Relaxed structures: Ibam SiS2(010) on P4/nmm NaMgAs(101)

5 cells of SiS2(010) on 4 of NaMgAs(101), with [20-1] along [1-2-1]; the film is strained by −0.9% and −4.9% in the plane and +3.5% along its normal. The learned potential PET-MAD placed the film on the substrate, for up to three pairs of terminations. DFT then relaxed up to 6 Å on each side of the interface, with the rest of the substrate held and the rest of the film rigid, and the same atoms of each slab alone.

The interface (40 As, 40 Mg, 40 Na, 80 S and 40 Si atoms), relaxed in r2SCAN+rVV10:
240
Lattice="8.7307 8.321 0 -8.7307 8.321 0 0 0 50.4" pbc="T T F"
Na -4.365 4.242 6.888
Na 0 4.242 6.888
Na 4.365 4.242 6.888
Na 0 12.563 6.888
Mg -4.363 7.5 7.12
Mg 0.002 7.5 7.12
Mg 4.367 7.5 7.12
Mg 0.002 15.821 7.12
As -2.179 6.188 7.673
As 2.187 6.188 7.673
As -2.179 14.509 7.673
As 2.186 14.509 7.673
As 0.002 1.614 8.106
As -4.363 9.935 8.106
As 0.002 9.935 8.106
As 4.368 9.935 8.106
Mg -6.547 8.662 8.854
Mg -2.182 8.662 8.854
Mg 2.184 8.662 8.854
Mg 6.549 8.662 8.854
Na -2.182 3.693 9.427
Na 2.183 3.693 9.427
Na -2.182 12.014 9.427
Na 2.183 12.014 9.427
Na -4.362 6.463 10.296
Na 0.004 6.463 10.296
Na 4.369 6.463 10.296
Na 0.004 14.784 10.296
Mg 0.001 1.432 10.745
Mg -4.364 9.753 10.745
Mg 0.001 9.753 10.745
Mg 4.367 9.753 10.745
As -6.546 8.456 11.558
As -2.181 8.456 11.558
As 2.185 8.456 11.558
As 6.55 8.456 11.558
As 0 3.909 11.776
As -4.365 12.23 11.776
As 0 12.23 11.776
As 4.365 12.23 11.776
Mg -2.183 2.596 12.585
Mg 2.183 2.596 12.585
Mg -2.183 10.916 12.585
Mg 2.183 10.916 12.585
Na -2.183 5.944 13.086
Na 2.183 5.944 13.086
Na -2.183 14.264 13.086
Na 2.183 14.264 13.086
Na 0 0.393 13.943
Na -4.365 8.714 13.943
Na 0 8.714 13.943
Na 4.365 8.714 13.943
Mg 0 3.741 14.443
Mg -4.365 12.062 14.443
Mg 0 12.062 14.443
Mg 4.365 12.062 14.443
As -2.183 2.427 15.253
As 2.183 2.427 15.253
As -2.183 10.748 15.253
As 2.183 10.748 15.253
As -4.365 6.199 15.492
As 0 6.199 15.492
As 4.365 6.199 15.492
As 0 14.52 15.492
Mg -2.183 4.886 16.302
Mg 2.183 4.886 16.302
Mg -2.183 13.207 16.302
Mg 2.183 13.207 16.302
Na -6.548 8.234 16.802
Na -2.183 8.234 16.802
Na 2.183 8.234 16.802
Na 6.548 8.234 16.802
Na 0 2.683 17.659
Na -4.365 11.004 17.659
Na 0 11.004 17.659
Na 4.365 11.004 17.659
Mg -4.365 6.031 18.16
Mg 0 6.031 18.16
Mg 4.365 6.031 18.16
Mg 0 14.352 18.16
As -2.182 4.718 18.98
As 2.182 4.725 18.966
As -2.181 13.045 18.981
As 2.18 13.037 18.979
As -0.001 0.17 19.223
As -4.367 8.483 19.193
As -0.002 8.499 19.203
As 4.375 8.491 19.216
Mg -6.551 7.192 20.03
Mg -2.177 7.19 20.024
Mg 2.183 7.202 20.014
Mg 6.552 7.191 20.047
Na 2.19 2.175 20.439
Na -2.182 2.166 20.467
Na -2.211 10.488 20.459
Na 2.196 10.482 20.481
Na -4.407 4.935 21.327
Na 0.038 4.951 21.339
Na 4.345 4.957 21.299
Na 0.002 13.242 21.326
Mg -4.354 8.285 21.901
Mg -0.003 8.301 21.927
Mg 4.37 8.294 21.944
Mg 0.004 16.614 21.95
As 2.18 7.006 22.648
As -6.531 7.019 22.692
As -2.179 7.031 22.679
As 6.554 7.034 22.719
As -4.356 10.784 22.964
As 0.022 2.461 23.081
As -0.007 10.742 23.119
As 4.349 10.755 23.082
Mg -6.523 9.484 23.597
Mg 2.176 9.417 23.709
Mg -2.217 9.46 23.673
Mg 6.564 9.482 23.706
Na -2.229 4.387 23.768
Na -2.187 12.705 23.836
Na 2.24 4.402 23.877
Na 2.113 12.698 23.894
S 4.142 6.224 26.218
S 1.302 8.315 26.224
S -0.966 4.654 26.346
S -8.027 8.095 26.327
S -0.328 13.079 26.331
S -3.95 6.529 26.394
S 6.286 9.73 26.489
S -2.61 9.816 26.54
S 2.797 2.982 26.595
S 2.797 11.496 26.577
Si 2.726 7.253 27.408
Si 0.16 14.76 27.529
Si -1.669 3.071 27.577
Si 3.486 4.726 27.583
Si -2.435 5.615 27.555
Si -3.261 8.108 27.623
Si 7.915 8.878 27.571
Si 2.007 9.805 27.582
Si 1.15 12.298 27.646
Si -4.252 10.585 27.666
S 1.926 5.699 28.625
S -0.144 2.188 28.746
S -1.671 7.225 28.706
S 7.271 7.196 28.679
S 3.5 8.781 28.669
S -3.14 4.019 28.761
S -4.819 8.909 28.823
S 0.457 10.639 28.767
S -3.641 12.293 28.758
S 1.71 13.996 28.77
S 2.571 3.07 31.306
S -0.522 4.797 31.311
S -4.414 6.398 31.306
S 4.716 6.461 31.311
S -7.506 8.125 31.311
S 0.825 8.062 31.306
S 6.063 9.727 31.306
S -2.268 9.79 31.311
S 2.97 11.454 31.311
S -0.921 13.055 31.306
Si 1.028 3.935 32.469
Si 0.152 6.431 32.477
Si -5.957 7.264 32.469
Si 5.39 8.095 32.477
Si -0.718 8.928 32.469
Si -6.833 9.759 32.477
Si 4.52 10.592 32.469
Si -1.595 11.423 32.477
Si 3.644 13.088 32.477
Si -2.464 13.921 32.469
S 0.353 2.305 33.637
S -3.54 3.904 33.637
S 1.698 5.569 33.637
S 6.937 7.233 33.637
S -1.394 7.297 33.637
S -5.286 8.897 33.637
S 3.845 8.961 33.637
S -0.048 10.561 33.637
S -3.14 12.29 33.637
S 2.099 13.954 33.637
S 2.97 3.133 36.222
S -0.921 4.734 36.217
S 4.317 6.398 36.217
S -4.014 6.461 36.222
S -7.906 8.062 36.217
S 1.224 8.125 36.222
S -2.667 9.727 36.217
S 6.463 9.79 36.222
S 2.571 11.391 36.217
S -0.522 13.118 36.222
Si -1.595 3.102 37.388
Si 3.644 4.766 37.388
Si -2.464 5.599 37.38
Si 2.774 7.264 37.38
Si -3.341 8.095 37.388
Si 8.013 8.928 37.38
Si 1.898 9.759 37.388
Si -4.21 10.592 37.38
Si 1.028 12.256 37.38
Si 0.152 14.752 37.388
S -0.048 2.24 38.548
S -3.14 3.969 38.548
S 2.099 5.633 38.548
S -1.794 7.233 38.548
S 7.337 7.297 38.548
S 3.445 8.897 38.548
S -4.886 8.961 38.548
S 0.353 10.626 38.548
S -3.54 12.225 38.548
S 1.698 13.889 38.548
S 2.567 3.071 41.2
S -0.517 4.796 41.201
S -4.417 6.399 41.2
S 4.722 6.46 41.201
S -7.501 8.124 41.201
S 0.821 8.063 41.2
S 6.06 9.727 41.2
S -2.263 9.788 41.201
S 2.976 11.452 41.201
S -0.925 13.056 41.2
Si 1.028 3.934 42.368
Si 0.152 6.43 42.37
Si -5.957 7.263 42.368
Si 5.39 8.095 42.37
Si -0.719 8.927 42.368
Si -6.833 9.759 42.37
Si 4.52 10.591 42.368
Si -1.595 11.423 42.37
Si 3.644 13.087 42.37
Si -2.465 13.919 42.368
S 0.363 2.304 43.547
S -1.383 7.296 43.547
S 3.856 8.96 43.547
S -3.129 12.289 43.547
S 2.11 13.953 43.547
S -3.556 3.902 43.553
S 1.682 5.566 43.553
S 6.921 7.23 43.553
S -5.302 8.894 43.553
S -0.064 10.559 43.553

The strained slab of Ibam SiS2(010) alone (80 S and 40 Si atoms), relaxed in r2SCAN+rVV10:
120
Lattice="8.7307 8.321 0 -8.7307 8.321 0 0 0 30.72" pbc="T T F"
S -0.947 4.719 6.742
S 4.283 6.384 6.74
S -4.007 6.462 6.739
S -7.943 8.057 6.741
S 1.22 8.127 6.745
S -2.692 9.728 6.746
S 2.55 11.386 6.747
S -0.522 13.11 6.747
S 2.959 3.122 6.755
S 6.447 9.785 6.754
Si -1.613 3.094 7.929
Si 3.623 4.756 7.927
Si -2.476 5.594 7.918
Si 2.752 7.254 7.919
Si -3.346 8.091 7.922
Si 7.986 8.917 7.924
Si 1.889 9.754 7.926
Si -4.23 10.584 7.926
Si 1.016 12.25 7.923
Si 0.137 14.744 7.923
S -0.074 2.227 9.097
S -3.151 3.966 9.093
S 2.079 5.623 9.089
S -1.802 7.228 9.086
S 7.322 7.279 9.09
S -4.892 8.945 9.093
S 3.428 8.883 9.091
S 0.348 10.617 9.093
S -3.565 12.219 9.097
S 1.683 13.887 9.089
S 2.559 3.064 11.734
S -0.534 4.791 11.739
S -4.426 6.392 11.734
S 4.704 6.455 11.739
S -7.519 8.119 11.739
S 0.813 8.056 11.734
S 6.051 9.721 11.734
S -2.28 9.784 11.739
S 2.958 11.448 11.739
S -0.934 13.049 11.734
Si 1.016 3.929 12.897
Si 0.14 6.425 12.905
Si -5.969 7.258 12.897
Si 5.378 8.089 12.905
Si -0.73 8.922 12.897
Si -6.845 9.753 12.905
Si 4.508 10.586 12.897
Si -1.607 11.417 12.905
Si 3.632 13.081 12.905
Si -2.476 13.915 12.897
S 0.34 2.299 14.065
S -3.552 3.898 14.065
S 1.686 5.562 14.065
S 6.925 7.227 14.065
S -1.406 7.291 14.065
S -5.298 8.891 14.065
S 3.833 8.955 14.065
S -0.06 10.555 14.065
S -3.152 12.284 14.065
S 2.087 13.948 14.065
S 2.958 3.127 16.65
S -0.933 4.728 16.645
S 4.305 6.392 16.645
S -4.026 6.455 16.65
S -7.918 8.056 16.645
S 1.212 8.119 16.65
S -2.68 9.721 16.645
S 6.45 9.784 16.65
S 2.559 11.385 16.645
S -0.534 13.112 16.65
Si -1.607 3.096 17.816
Si 3.632 4.761 17.816
Si -2.476 5.593 17.808
Si 2.762 7.258 17.808
Si -3.353 8.089 17.816
Si 8.001 8.922 17.808
Si 1.886 9.753 17.816
Si -4.223 10.586 17.808
Si 1.016 12.25 17.808
Si 0.14 14.746 17.816
S -0.06 2.234 18.976
S -3.152 3.963 18.976
S 2.087 5.627 18.976
S -1.806 7.227 18.976
S 7.325 7.291 18.976
S 3.432 8.891 18.976
S -4.898 8.955 18.976
S 0.34 10.62 18.976
S -3.552 12.219 18.976
S 1.686 13.883 18.976
S 2.555 3.065 21.628
S -0.529 4.79 21.629
S -4.429 6.393 21.628
S 4.71 6.454 21.629
S -7.513 8.118 21.629
S 0.809 8.057 21.628
S 6.047 9.722 21.628
S -2.275 9.782 21.629
S 2.964 11.446 21.629
S -0.937 13.05 21.628
Si 1.015 3.928 22.796
Si 0.139 6.424 22.798
Si -5.969 7.257 22.796
Si 5.378 8.089 22.798
Si -0.731 8.921 22.796
Si -6.845 9.753 22.798
Si 4.508 10.585 22.796
Si -1.607 11.417 22.798
Si 3.632 13.081 22.798
Si -2.477 13.913 22.796
S 0.351 2.298 23.975
S -3.568 3.896 23.98
S 1.67 5.56 23.98
S 6.908 7.224 23.98
S -1.395 7.29 23.975
S -5.314 8.888 23.98
S 3.844 8.954 23.975
S -0.076 10.553 23.98
S -3.141 12.283 23.975
S 2.097 13.947 23.975
